Relaxed crystal structures

Sr16CrTe15O64 (P2), relaxed in r2SCAN:
{"group": "P2", "cell": {"a": 11.217, "b": 13.09, "c": 9.999, "beta": 90.09}, "sites": [["Cr", "1a", 0, 0.4189, 0], ["Te", "1b", 0, 0.428, 0.5], ["Te", "1c", 0.5, 0.4306, 0], ["Te", "1d", 0.5, 0.4311, 0.5], ["Te", "2e", -0.0041, 0.5652, 0.2421], ["Te", "2e", 0.5001, 0.571, 0.2501], ["Te", "2e", 0.2496, 0.9291, 0.0009], ["Te", "2e", 0.249, 0.9308, 0.4998], ["Te", "2e", 0.2504, 0.0711, 0.2492], ["Te", "2e", 0.2484, 0.0702, 0.751], ["Sr", "1a", 0, 0.1617, 0], ["Sr", "1b", 0, 0.1655, 0.5], ["Sr", "1c", 0.5, 0.1665, 0], ["Sr", "1d", 0.5, 0.1658, 0.5], ["Sr", "2e", 0.0003, 0.8296, 0.2491], ["Sr", "2e", 0.5003, 0.8339, 0.2503], ["Sr", "2e", 0.2461, 0.663, -0.0023], ["Sr", "2e", 0.2451, 0.6649, 0.4961], ["Sr", "2e", 0.2485, 0.3367, 0.2512], ["Sr", "2e", 0.2536, 0.335, 0.7462], ["O", "2e", 0.086, 0.4517, 0.1511], ["O", "2e", 0.5929, 0.4579, 0.1621], ["O", "2e", 0.0949, 0.4527, 0.6617], ["O", "2e", 0.5933, 0.4583, 0.6614], ["O", "2e", 0.0958, 0.5393, 0.9127], ["O", "2e", 0.5936, 0.5424, 0.9113], ["O", "2e", 0.0924, 0.5369, 0.4057], ["O", "2e", 0.5941, 0.5426, 0.4115], ["O", "2e", 0.3417, 0.9575, 0.8386], ["O", "2e", 0.8438, 0.9584, 0.838], ["O", "2e", 0.3436, 0.9591, 0.3393], ["O", "2e", 0.8456, 0.9591, 0.3392], ["O", "2e", 0.3438, 0.0419, 0.0885], ["O", "2e", 0.8443, 0.0419, 0.0874], ["O", "2e", 0.3417, 0.0437, 0.5893], ["O", "2e", 0.8432, 0.0442, 0.5896], ["O", "2e", 0.1019, 0.3392, 0.9465], ["O", "2e", 0.6085, 0.3336, 0.943], ["O", "2e", 0.1065, 0.3299, 0.4403], ["O", "2e", 0.6066, 0.3332, 0.4414], ["O", "2e", 0.1074, 0.6623, 0.1909], ["O", "2e", 0.6067, 0.6677, 0.1901], ["O", "2e", 0.106, 0.6639, 0.6893], ["O", "2e", 0.6067, 0.6676, 0.6896], ["O", "2e", 0.3566, 0.8322, 0.0598], ["O", "2e", 0.8585, 0.8327, 0.0578], ["O", "2e", 0.3553, 0.8334, 0.5595], ["O", "2e", 0.8582, 0.8342, 0.5602], ["O", "2e", 0.357, 0.1687, 0.3083], ["O", "2e", 0.8595, 0.1686, 0.304], ["O", "2e", 0.3559, 0.1672, 0.8101], ["O", "2e", 0.8556, 0.1684, 0.8135]]}

Sr16PtTe15O64 (P2), relaxed in r2SCAN:
{"group": "P2", "cell": {"a": 11.206, "b": 13.116, "c": 10.052, "beta": 90.16}, "sites": [["Pt", "1a", 0, 0.4355, 0], ["Te", "1b", 0, 0.427, 0.5], ["Te", "1c", 0.5, 0.4302, 0], ["Te", "1d", 0.5, 0.4317, 0.5], ["Te", "2e", 0.0013, 0.5679, 0.2508], ["Te", "2e", 0.502, 0.5702, 0.2493], ["Te", "2e", 0.2502, 0.9293, -0.0002], ["Te", "2e", 0.2502, 0.9311, 0.4993], ["Te", "2e", 0.2511, 0.0699, 0.2485], ["Te", "2e", 0.2498, 0.0696, 0.7502], ["Sr", "1a", 0, 0.161, 0], ["Sr", "1b", 0, 0.1642, 0.5], ["Sr", "1c", 0.5, 0.1667, 0], ["Sr", "1d", 0.5, 0.1662, 0.5], ["Sr", "2e", -0.0005, 0.8318, 0.2511], ["Sr", "2e", 0.5008, 0.8333, 0.2498], ["Sr", "2e", 0.2482, 0.6645, 0.0026], ["Sr", "2e", 0.2474, 0.6666, 0.4954], ["Sr", "2e", 0.2511, 0.3346, 0.2557], ["Sr", "2e", 0.2521, 0.3342, 0.7424], ["O", "2e", 0.0963, 0.4574, 0.1626], ["O", "2e", 0.5941, 0.4571, 0.1614], ["O", "2e", 0.0917, 0.4536, 0.6618], ["O", "2e", 0.5917, 0.4584, 0.662], ["O", "2e", 0.0948, 0.5449, 0.9065], ["O", "2e", 0.5924, 0.5424, 0.9112], ["O", "2e", 0.095, 0.5377, 0.412], ["O", "2e", 0.5949, 0.5425, 0.4116], ["O", "2e", 0.3431, 0.9574, 0.8385], ["O", "2e", 0.8434, 0.958, 0.8396], ["O", "2e", 0.344, 0.9579, 0.3385], ["O", "2e", 0.8439, 0.9586, 0.3401], ["O", "2e", 0.3442, 0.0415, 0.0881], ["O", "2e", 0.8433, 0.0414, 0.0892], ["O", "2e", 0.3431, 0.0431, 0.5889], ["O", "2e", 0.8424, 0.0436, 0.5905], ["O", "2e", 0.0993, 0.3309, 0.9307], ["O", "2e", 0.6078, 0.3336, 0.9407], ["O", "2e", 0.1081, 0.3294, 0.4437], ["O", "2e", 0.6079, 0.3338, 0.4452], ["O", "2e", 0.1101, 0.6663, 0.1972], ["O", "2e", 0.609, 0.6666, 0.1897], ["O", "2e", 0.1032, 0.6647, 0.6835], ["O", "2e", 0.6049, 0.6669, 0.6912], ["O", "2e", 0.3572, 0.8326, 0.0593], ["O", "2e", 0.8572, 0.8326, 0.0595], ["O", "2e", 0.3566, 0.8337, 0.5588], ["O", "2e", 0.8576, 0.8348, 0.5598], ["O", "2e", 0.3585, 0.1665, 0.3081], ["O", "2e", 0.858, 0.1669, 0.3074], ["O", "2e", 0.3568, 0.1669, 0.8091], ["O", "2e", 0.8546, 0.1677, 0.8127]]}

Sr16PoTe15O64 (P2), relaxed in r2SCAN:
{"group": "P2", "cell": {"a": 11.206, "b": 13.163, "c": 10.065, "beta": 90.12}, "sites": [["Po", "1a", 0, 0.4282, 0], ["Te", "1b", 0, 0.4299, 0.5], ["Te", "1c", 0.5, 0.4298, 0], ["Te", "1d", 0.5, 0.4316, 0.5], ["Te", "2e", 0.0016, 0.5721, 0.2544], ["Te", "2e", 0.5018, 0.5694, 0.249], ["Te", "2e", 0.2507, 0.9306, -0.0006], ["Te", "2e", 0.251, 0.9307, 0.4991], ["Te", "2e", 0.2501, 0.0695, 0.2495], ["Te", "2e", 0.2515, 0.0694, 0.749], ["Sr", "1a", 0, 0.1608, 0], ["Sr", "1b", 0, 0.1661, 0.5], ["Sr", "1c", 0.5, 0.1669, 0], ["Sr", "1d", 0.5, 0.167, 0.5], ["Sr", "2e", -0.001, 0.8347, 0.2517], ["Sr", "2e", 0.5006, 0.833, 0.2505], ["Sr", "2e", 0.2508, 0.6672, 0.0043], ["Sr", "2e", 0.2503, 0.6677, 0.497], ["Sr", "2e", 0.2519, 0.3328, 0.2532], ["Sr", "2e", 0.2505, 0.3329, 0.7443], ["O", "2e", 0.0996, 0.4624, 0.1685], ["O", "2e", 0.5945, 0.4571, 0.1609], ["O", "2e", 0.0913, 0.4574, 0.6619], ["O", "2e", 0.5921, 0.4582, 0.6619], ["O", "2e", 0.0956, 0.5474, 0.9038], ["O", "2e", 0.5925, 0.5418, 0.9114], ["O", "2e", 0.0946, 0.5422, 0.4147], ["O", "2e", 0.5943, 0.5426, 0.4113], ["O", "2e", 0.3448, 0.9581, 0.8389], ["O", "2e", 0.8438, 0.9583, 0.8404], ["O", "2e", 0.3435, 0.9576, 0.3376], ["O", "2e", 0.8417, 0.9576, 0.3396], ["O", "2e", 0.3432, 0.0428, 0.0883], ["O", "2e", 0.8425, 0.0419, 0.0906], ["O", "2e", 0.3448, 0.0419, 0.5881], ["O", "2e", 0.8428, 0.0423, 0.5893], ["O", "2e", 0.1139, 0.3248, 0.9406], ["O", "2e", 0.606, 0.3333, 0.9386], ["O", "2e", 0.108, 0.333, 0.4432], ["O", "2e", 0.6078, 0.3343, 0.4441], ["O", "2e", 0.1081, 0.6694, 0.1954], ["O", "2e", 0.6086, 0.666, 0.1897], ["O", "2e", 0.104, 0.6683, 0.6826], ["O", "2e", 0.6056, 0.6662, 0.6928], ["O", "2e", 0.3577, 0.8343, 0.0597], ["O", "2e", 0.8557, 0.8336, 0.0605], ["O", "2e", 0.3581, 0.8338, 0.5575], ["O", "2e", 0.8566, 0.8345, 0.5597], ["O", "2e", 0.3574, 0.1658, 0.3092], ["O", "2e", 0.8557, 0.1656, 0.3113], ["O", "2e", 0.3582, 0.1665, 0.8075], ["O", "2e", 0.8572, 0.1664, 0.8086]]}

TlSr11Te12O48 (P2), relaxed in r2SCAN:
{"group": "P2", "cell": {"a": 16.751, "b": 13.155, "c": 11.521, "beta": 119.37}, "sites": [["Tl", "1a", 0, 0.1666, 0], ["Tl", "1c", 0.5, 0.6736, 0], ["Sr", "1d", 0.5, 0.1684, 0.5], ["Sr", "1b", 0, 0.6663, 0.5], ["Sr", "2e", 0.3318, 0.17, 0.0058], ["Sr", "2e", 0.1678, 0.1674, 0.5086], ["Sr", "2e", 0.1603, 0.6652, -0.0085], ["Sr", "2e", 0.3416, 0.6686, 0.5147], ["Sr", "2e", 0.0857, 0.8274, 0.2589], ["Sr", "2e", 0.4143, 0.8357, 0.2439], ["Sr", "2e", 0.7493, 0.8352, 0.2499], ["Sr", "2e", 0.2517, 0.335, 0.2551], ["Sr", "2e", 0.5798, 0.3409, 0.2435], ["Sr", "2e", 0.9158, 0.3323, 0.2498], ["Te", "1a", 0, 0.4193, 0], ["Te", "1d", 0.5, 0.4291, 0.5], ["Te", "1c", 0.5, 0.9436, 0], ["Te", "1b", 0, 0.9306, 0.5], ["Te", "2e", 0.3297, 0.4337, -0.0001], ["Te", "2e", 0.1671, 0.4296, 0.5012], ["Te", "2e", 0.1606, 0.9289, -0.002], ["Te", "2e", 0.3321, 0.9343, 0.5013], ["Te", "2e", 0.081, 0.5631, 0.2472], ["Te", "2e", 0.4139, 0.5717, 0.2534], ["Te", "2e", 0.7532, 0.5712, 0.2509], ["Te", "2e", 0.2407, 0.0671, 0.245], ["Te", "2e", 0.5832, 0.0787, 0.2528], ["Te", "2e", 0.9206, 0.0705, 0.2512], ["O", "2e", 0.115, 0.4483, 0.1603], ["O", "2e", 0.4454, 0.4609, 0.1617], ["O", "2e", 0.788, 0.4602, 0.1629], ["O", "2e", 0.2822, 0.4594, 0.6617], ["O", "2e", 0.6177, 0.457, 0.661], ["O", "2e", 0.9497, 0.4531, 0.6617], ["O", "2e", 0.1984, 0.5413, 0.4084], ["O", "2e", 0.532, 0.5391, 0.4123], ["O", "2e", 0.8685, 0.5416, 0.4146], ["O", "2e", 0.3614, 0.5421, 0.9094], ["O", "2e", 0.7025, 0.5466, 0.911], ["O", "2e", 0.0359, 0.5268, 0.9123], ["O", "2e", 0.3359, 0.9588, 0.3359], ["O", "2e", 0.6777, 0.967, 0.3401], ["O", "2e", 0.0117, 0.9585, 0.3412], ["O", "2e", 0.5076, 0.968, 0.8361], ["O", "2e", 0.8494, 0.9552, 0.8419], ["O", "2e", 0.1696, 0.9577, 0.8392], ["O", "2e", 0.2514, 0.0417, 0.0864], ["O", "2e", 0.59, 0.0583, 0.0897], ["O", "2e", 0.9331, 0.0449, 0.0911], ["O", "2e", 0.4207, 0.049, 0.5823], ["O", "2e", 0.7669, 0.0433, 0.5946], ["O", "2e", 0.0921, 0.0413, 0.5916], ["O", "2e", 0.2181, 0.3325, 0.4419], ["O", "2e", 0.5521, 0.332, 0.4415], ["O", "2e", 0.8841, 0.3335, 0.438], ["O", "2e", 0.3826, 0.335, 0.9442], ["O", "2e", 0.724, 0.3373, 0.9427], ["O", "2e", 0.0487, 0.3165, 0.9397], ["O", "2e", 0.1263, 0.66, 0.1793], ["O", "2e", 0.4721, 0.6704, 0.2094], ["O", "2e", 0.8068, 0.6688, 0.1958], ["O", "2e", 0.2955, 0.6684, 0.6864], ["O", "2e", 0.6387, 0.6665, 0.6859], ["O", "2e", 0.9742, 0.6597, 0.6986], ["O", "2e", 0.2522, 0.8328, 0.0594], ["O", "2e", 0.5956, 0.8537, 0.0565], ["O", "2e", 0.9309, 0.833, 0.065], ["O", "2e", 0.4259, 0.8407, 0.5637], ["O", "2e", 0.7568, 0.8347, 0.5525], ["O", "2e", 0.0912, 0.8334, 0.5581], ["O", "2e", 0.3291, 0.1671, 0.3039], ["O", "2e", 0.6732, 0.1765, 0.312], ["O", "2e", 0.0105, 0.1683, 0.3165], ["O", "2e", 0.5099, 0.1734, 0.7998], ["O", "2e", 0.8557, 0.1647, 0.8258], ["O", "2e", 0.173, 0.1649, 0.8113]]}
